BaCu2PAs (P4mm)

This crystal was derived from BaZn2PAs (P4mm; itself a randomly generated crystal) by replacing Zn by Sn, then replacing Sn by Cu.

The geometry is from r2SCAN (VASP, 520 eV cutoff) under symmetry constraints. Values from PBEsol (VASP) and the machine-learned potential PET-OMAD-S follow a separate relaxation.

Computing times, on virtual CPUs of a shared Intel Xeon server
Method | k-points | One run
r2SCAN (VASP) | 7×7×6 | 5.4 min on 1 CPU
PBEsol (VASP) | 7×7×6 | 75 s on 1 CPU
HSE06 (VASP) | 4×4×3 | 7.3 min on 2 CPUs
PET-OMAD-S | n/a | under 1 s on 1 CPU
One run is the wall time to compute the 5-atom cell from scratch, at fixed geometry with those k-points, plus any analysis of its bands, orbitals and charges, which differs between methods.

The cell's proportions changed by 33% as it relaxed. A machine-learned potential finds that this structure, once disturbed, distorts and gains at least 189 meV per atom. In a related crystal, the density of states at E_F still moved on a denser k-mesh. The formation energy's elemental references include orthorhombic P. The density of states is a broadened average over interpolated bands, and can be 20% or more from the value at the Fermi level itself.

The crystal is tetragonal, P4mm (No. 99), with a = 4.174 Å, c = 6.833 Å. Its sites are P 1b (1/2, 1/2, 0.429); Cu 2c (0, 1/2, 0.564); As 1a (0, 0, 0.770); Ba 1b (1/2, 1/2, 0.972).

Property | Method and value
Formation energy (eV/atom) | r2SCAN gives −0.432, PBEsol gives −0.353, PET-OMAD-S gives −0.334
Volume per atom (Å³) | r2SCAN gives 23.81, PBEsol gives 23.04, PET-OMAD-S gives 23.20
Density of states at E_F (states/eV per atom) | r2SCAN gives 0.63, PBEsol gives 0.63

It has no band gap in r2SCAN, and the states at the Fermi level are mainly Cu d and P p.

At 0 K, PET-OMAD-S finds it unstable against strain.